Relaxed point defects in YAl3O6 (C2/c)

Each is one defect in a periodic cell, named by the atoms that it adds and removes. Nearby atoms may have rearranged, and its site needn't be the most stable one. Unless it was free, the lattice is the bulk crystal's, which may come from another functional.

One O vacancy (Al24O47Y8, charge +2), loosely relaxed in r2SCAN:
79
Lattice="-7.8533 0 -6.0868 1.9041 -8.5236 -4.8953 -1.9041 -8.5236 4.8953" pbc="T T T"
O -5.581 -8.619 -8.304
O -6.19 -12.008 -7.828
Al -7.361 -13.526 -7.325
Al -4.568 -11.864 -7.188
Al -2.353 -9.174 -6.735
Al -4.98 -8.593 -6.687
O -4.171 -10.24 -6.541
O -3.604 -7.742 -6.159
O -4.286 -4.585 -5.855
O -4.281 -12.917 -5.817
O -6.455 -8.391 -5.809
O -7.056 -5.046 -5.48
O -7.104 -13.594 -5.34
O 0.579 -8.776 -5.228
O -6.958 -10.89 -5.114
O -6.981 -2.277 -5.147
Y -8.283 -6.982 -4.878
Al -8.333 -12.088 -4.843
O -2.215 -9.329 -4.816
Al -5.454 -13.605 -4.715
Al -5.471 -5.129 -4.699
O -1.987 -6.6 -4.542
Al -6.285 -0.817 -4.496
Al -6.325 -9.453 -4.382
Y -3.452 -2.704 -4.298
Y -3.443 -11.237 -4.192
Al -3.418 -7.748 -4.221
Al -0.616 -9.377 -4.092
O -4.812 -15.049 -3.994
O -4.833 -6.556 -3.938
O -4.682 -9.288 -3.756
Y 1.396 -7.035 -3.79
Al -1.421 -5.138 -3.809
O -4.689 -0.712 -3.753
O -5.239 -12.49 -3.364
O -5.256 -3.931 -3.397
O -0.035 -10.827 -3.339
O -7.508 -8.763 -3.337
O 0.213 -5.085 -3.071
O -8.083 -12.138 -2.89
O -0.352 -8.251 -2.766
O -2.618 -13.055 -2.712
O -7.828 -6.165 -2.737
O -2.617 -4.549 -2.683
O -3.127 -16.273 -2.369
Y -9.274 -10.03 -2.426
O -3.163 -7.771 -2.326
Al -6.445 -11.934 -2.241
O -3.045 -1.949 -2.156
O -3.009 -10.483 -2.088
Al -7.234 -7.63 -2.015
Y -4.393 -14.318 -1.823
Al -4.406 -9.251 -1.808
Y -4.425 -5.792 -1.81
Al -1.522 -16.173 -1.692
Al -1.55 -7.65 -1.648
O -5.848 -10.463 -1.527
Al -2.388 -11.944 -1.368
Al -2.451 -3.373 -1.39
O -5.63 -7.761 -1.312
Y 0.341 -10.1 -1.211
Al 0.239 -4.796 -1.176
O -0.895 -14.739 -0.954
O -8.462 -8.241 -0.942
O -0.876 -6.211 -0.928
O -0.773 -12.063 -0.679
O -0.843 -3.425 -0.675
O -1.3 -8.777 -0.31
O -3.615 -3.957 -0.254
O -3.576 -12.528 -0.24
O -4.12 -9.281 0.113
O -3.921 -6.565 0.306
Al -5.338 -7.756 0.599
Al -2.499 -9.402 0.799
Al -3.323 -5.113 1.052
Al -0.536 -3.462 1.264
O -1.886 -10.865 1.544
O -1.688 -5.01 1.713
O -2.224 -8.271 2.124

One O vacancy (Al24O47Y8), loosely relaxed in r2SCAN:
79
Lattice="-7.8533 0 -6.0868 1.9041 -8.5236 -4.8953 -1.9041 -8.5236 4.8953" pbc="T T T"
Y -6.394 -6.976 -9.739
O -5.597 -8.798 -8.21
O -6.142 -12.033 -7.834
O -5.982 -6.213 -7.595
Al -7.35 -13.531 -7.35
Al -7.373 -4.993 -7.302
Al -4.523 -11.936 -7.139
Al -5.35 -7.668 -6.879
Al -2.498 -9.269 -6.713
O -3.91 -10.479 -6.415
O -3.733 -7.775 -6.204
O -4.303 -13.069 -5.812
O -6.55 -8.27 -5.766
O -4.279 -4.534 -5.821
O -7.092 -5.012 -5.381
O -6.948 -10.85 -5.154
O 0.591 -8.792 -5.214
O -6.935 -2.31 -5.161
Y -8.322 -6.98 -4.877
Al -5.616 -13.673 -4.75
O -2.218 -9.287 -4.787
Al -5.472 -5.124 -4.697
O -2.03 -6.578 -4.586
Al -6.309 -9.394 -4.429
Al -6.299 -0.864 -4.434
Y -3.48 -11.267 -4.273
Al -3.439 -7.786 -4.277
Y -3.444 -2.711 -4.276
Al -0.607 -9.387 -4.092
O -4.844 -15.092 -3.973
O -4.846 -6.578 -3.976
Al -1.415 -5.128 -3.854
O -4.689 -9.289 -3.755
O -4.685 -0.755 -3.748
O -5.253 -12.524 -3.387
O 0.026 -10.838 -3.362
O -5.226 -3.989 -3.37
O -7.51 -8.804 -3.315
O 0.226 -5.002 -3.176
O -8.062 -12.013 -2.922
O -0.349 -8.256 -2.762
O -7.853 -6.211 -2.756
O -2.608 -13.084 -2.704
O -2.611 -4.551 -2.72
O -3.155 -16.28 -2.338
Al -6.43 -11.923 -2.254
O -3.165 -7.771 -2.346
O -2.992 -10.486 -2.13
O -3.004 -1.954 -2.13
Al -7.257 -7.659 -1.993
Y -4.426 -14.335 -1.868
Al -4.397 -9.268 -1.828
Y -4.419 -5.814 -1.823
Al -1.552 -7.661 -1.652
Al -1.546 -16.159 -1.629
O -5.799 -10.477 -1.523
Al -2.365 -11.931 -1.392
Al -2.384 -3.405 -1.401
O -5.639 -7.77 -1.313
Y 0.475 -10.073 -1.229
O -0.864 -14.732 -0.875
O -8.453 -8.264 -0.876
O -0.918 -6.208 -0.935
O -0.743 -12.059 -0.672
O -0.768 -3.503 -0.707
O -3.565 -12.497 -0.265
O -1.308 -8.793 -0.318
O -3.586 -3.986 -0.277
O -4.123 -9.276 0.102
O -3.942 -6.58 0.307
Al -5.359 -7.776 0.622
Al -2.519 -9.351 0.808
Al -3.332 -5.128 1.04
Al -0.478 -3.521 1.216
Al -0.542 -11.978 1.256
O -1.916 -10.802 1.55
O -1.715 -5.02 1.729
O -2.26 -8.212 2.127
Y -1.437 -10.051 3.696

One O vacancy (Al24O47Y8, charge -2), loosely relaxed in r2SCAN:
79
Lattice="-7.8533 0 -6.0868 1.9041 -8.5236 -4.8953 -1.9041 -8.5236 4.8953" pbc="T T T"
Y -6.372 -6.967 -9.733
Al -4.612 -9.416 -9.026
O -6.22 -12.239 -7.873
O -6.003 -6.207 -7.585
Y -7.254 -10.183 -7.337
Al -4.603 -11.603 -7.234
Al -5.321 -7.767 -7.079
Al -2.409 -9.22 -6.688
O -3.532 -10.551 -6.27
O -3.73 -7.766 -6.211
O -4.341 -12.931 -5.892
O -6.497 -8.297 -5.839
O -4.293 -4.512 -5.823
O -7.101 -13.556 -5.369
O -7.108 -5.033 -5.381
O 0.603 -8.796 -5.207
O -7.062 -2.293 -5.168
O -6.917 -10.875 -5.142
Y -8.3 -7.018 -4.886
Al -5.459 -13.581 -4.745
O -2.163 -9.184 -4.725
Al -5.491 -5.1 -4.697
O -2.075 -6.521 -4.589
Al -6.278 -9.398 -4.484
Y -3.397 -11.232 -4.26
Al -3.451 -7.759 -4.275
Y -3.516 -2.658 -4.257
Al -0.567 -9.381 -4.061
O -4.813 -15.025 -4.006
O -4.855 -6.542 -3.956
O -4.675 -9.267 -3.762
Al -1.447 -5.085 -3.848
O -4.694 -0.709 -3.723
O -5.221 -12.494 -3.369
O -0.028 -10.888 -3.393
O -5.28 -3.934 -3.393
O -7.481 -8.852 -3.336
O 0.169 -5 -3.152
O -8.047 -12.033 -2.921
O -2.612 -13.053 -2.713
O -0.29 -8.26 -2.737
O -7.933 -6.331 -2.703
O -2.665 -4.509 -2.737
Y -9.277 -10.082 -2.352
O -3.154 -16.253 -2.33
Al -6.424 -11.905 -2.259
O -3.161 -7.748 -2.338
O -2.985 -10.446 -2.106
O -2.864 -1.888 -2.138
Al -7.291 -7.758 -1.953
Y -4.438 -14.319 -1.84
Al -4.391 -9.239 -1.826
Y -4.511 -5.729 -1.834
Al -1.541 -16.188 -1.634
Al -1.537 -7.688 -1.645
O -5.786 -10.465 -1.527
Al -2.372 -11.905 -1.387
Al -2.377 -3.389 -1.406
O -5.649 -7.775 -1.323
Al 0.481 -13.588 -1.237
Al 0.462 -5.02 -1.224
O -0.94 -14.734 -0.924
O -0.931 -6.225 -0.934
O -8.461 -8.359 -0.821
O -0.775 -12.05 -0.686
O -0.77 -3.548 -0.723
O -3.594 -12.467 -0.274
O -1.302 -8.774 -0.284
O -3.562 -4.005 -0.283
O -4.119 -9.262 0.11
O -4.011 -6.566 0.288
Al -5.394 -7.78 0.61
Al -2.504 -9.39 0.815
Al -3.351 -5.153 1.034
Al -0.489 -12.051 1.225
Al -0.512 -3.583 1.225
O -1.873 -10.836 1.538
O -1.739 -5.118 1.692
O -2.26 -8.243 2.131

One O vacancy (Al24O47Y8, charge -1, atomic moments summing to 0.5 μB), loosely relaxed in r2SCAN:
79
Lattice="-7.8533 0 -6.0868 1.9041 -8.5236 -4.8953 -1.9041 -8.5236 4.8953" pbc="T T T"
Y -6.398 -6.942 -9.765
Al -4.566 -9.313 -9.117
O -6.188 -12.153 -7.839
O -6.003 -6.231 -7.607
Al -7.367 -13.563 -7.324
Y -7.342 -10.146 -7.314
Al -7.375 -5.013 -7.307
Al -4.563 -11.787 -7.189
Al -5.308 -7.77 -7.073
Al -2.452 -9.239 -6.704
O -3.732 -10.501 -6.33
O -3.724 -7.766 -6.212
O -4.304 -12.999 -5.869
O -6.501 -8.301 -5.857
O -4.277 -4.525 -5.827
O -7.089 -13.548 -5.378
O -7.092 -5.012 -5.382
O 0.603 -8.797 -5.215
O -6.914 -10.864 -5.15
O -7.023 -2.257 -5.106
Y -8.297 -6.996 -4.883
O -2.178 -9.233 -4.756
Al -5.457 -13.618 -4.727
Al -5.473 -5.117 -4.705
O -2.045 -6.551 -4.58
Al -6.271 -9.389 -4.487
Y -3.409 -11.232 -4.267
Al -3.447 -7.771 -4.28
Y -3.494 -2.675 -4.272
Al -0.572 -9.384 -4.075
O -4.807 -15.054 -3.993
O -4.843 -6.554 -3.957
O -4.668 -9.27 -3.763
Al -1.435 -5.097 -3.848
O -4.705 -0.731 -3.739
O -5.214 -12.501 -3.379
O -0.017 -10.872 -3.373
O -5.26 -3.95 -3.395
O -7.47 -8.818 -3.348
O 0.182 -4.996 -3.153
O -8.039 -12.035 -2.917
O -2.611 -13.06 -2.72
O -0.283 -8.27 -2.736
O -7.9 -6.276 -2.718
O -2.641 -4.523 -2.727
Y -9.259 -10.071 -2.359
O -3.152 -16.278 -2.339
Al -6.411 -11.915 -2.262
O -3.146 -7.76 -2.343
O -2.985 -10.461 -2.119
O -2.946 -1.923 -2.134
Al -7.263 -7.714 -1.98
Y -4.417 -14.334 -1.836
Al -4.388 -9.252 -1.829
Y -4.443 -5.777 -1.827
Al -1.538 -16.188 -1.646
Al -1.527 -7.675 -1.647
O -5.785 -10.47 -1.532
Al -2.374 -11.919 -1.394
Al -2.37 -3.392 -1.403
O -5.633 -7.776 -1.318
O -0.93 -14.73 -0.934
O -8.458 -8.308 -0.862
O -0.926 -6.212 -0.931
O -0.77 -12.046 -0.69
O -0.758 -3.514 -0.707
O -3.586 -12.483 -0.275
O -1.298 -8.783 -0.299
O -3.564 -3.995 -0.281
O -4.114 -9.273 0.113
O -3.97 -6.573 0.3
Al -5.367 -7.787 0.616
Al -2.497 -9.384 0.815
Al -3.332 -5.141 1.04
Al -0.482 -12.044 1.233
Al -0.498 -3.545 1.23
O -1.865 -10.828 1.545
O -1.717 -5.069 1.712
O -2.244 -8.24 2.13

One O vacancy (Al24O47Y8, charge +1, atomic moments summing to 0.4 μB), loosely relaxed in r2SCAN:
79
Lattice="-7.8533 0 -6.0868 1.9041 -8.5236 -4.8953 -1.9041 -8.5236 4.8953" pbc="T T T"
O -5.603 -8.695 -8.248
O -6.142 -12.026 -7.821
Al -7.371 -13.519 -7.32
Y -7.378 -10.068 -7.293
Al -4.515 -11.929 -7.15
Al -5.287 -7.669 -6.863
Al -2.502 -9.267 -6.717
O -3.924 -10.463 -6.425
O -3.693 -7.786 -6.177
O -4.278 -13.07 -5.831
O -6.531 -8.243 -5.786
O -4.273 -4.579 -5.845
O -7.104 -13.569 -5.354
O -7.079 -5.017 -5.439
O 0.595 -8.788 -5.219
O -6.922 -10.839 -5.145
O -6.964 -2.285 -5.15
Al -8.31 -12.057 -4.86
O -2.211 -9.294 -4.78
Al -5.465 -13.657 -4.701
Al -5.471 -5.136 -4.707
O -2.027 -6.583 -4.56
Al -6.29 -9.38 -4.439
Al -6.301 -0.836 -4.445
Y -3.464 -11.234 -4.255
Y -3.448 -2.711 -4.278
Al -3.433 -7.791 -4.25
Al -0.606 -9.381 -4.084
O -4.86 -15.106 -3.959
O -4.851 -6.583 -3.966
Y 1.401 -7.012 -3.781
Al -1.423 -5.133 -3.821
O -4.691 -0.754 -3.757
O -4.681 -9.275 -3.744
O -5.233 -12.512 -3.382
O -5.23 -3.986 -3.392
O 0.015 -10.818 -3.333
O -7.494 -8.78 -3.332
O 0.206 -5.076 -3.091
O -8.058 -12.121 -2.906
O -0.338 -8.229 -2.776
O -2.619 -13.068 -2.704
O -7.873 -6.201 -2.729
O -2.612 -4.549 -2.689
Y -9.261 -10.05 -2.42
O -3.169 -16.299 -2.348
O -3.158 -7.769 -2.328
Al -6.422 -11.939 -2.25
O -3.002 -10.478 -2.115
O -3.015 -1.938 -2.141
Al -7.24 -7.651 -2.002
Y -4.372 -14.335 -1.816
Al -4.401 -9.27 -1.814
Y -4.402 -5.821 -1.816
Al -1.557 -16.199 -1.683
Al -1.542 -7.666 -1.648
O -5.821 -10.482 -1.519
Al -2.373 -11.926 -1.386
Al -2.432 -3.376 -1.392
O -5.634 -7.774 -1.299
Al 0.289 -4.842 -1.191
O -0.917 -14.749 -0.952
O -8.457 -8.252 -0.903
O -0.892 -6.216 -0.918
O -0.752 -12.046 -0.693
O -0.816 -3.45 -0.688
O -1.291 -8.803 -0.322
O -3.597 -3.972 -0.255
O -3.557 -12.51 -0.242
O -4.112 -9.289 0.113
O -3.942 -6.575 0.33
Al -5.351 -7.789 0.626
Al -2.49 -9.413 0.793
Al -3.333 -5.119 1.059
Y -0.479 -6.978 1.233
Al -0.501 -3.489 1.258
O -1.859 -10.859 1.546
O -1.702 -5.003 1.729
O -2.246 -8.278 2.125
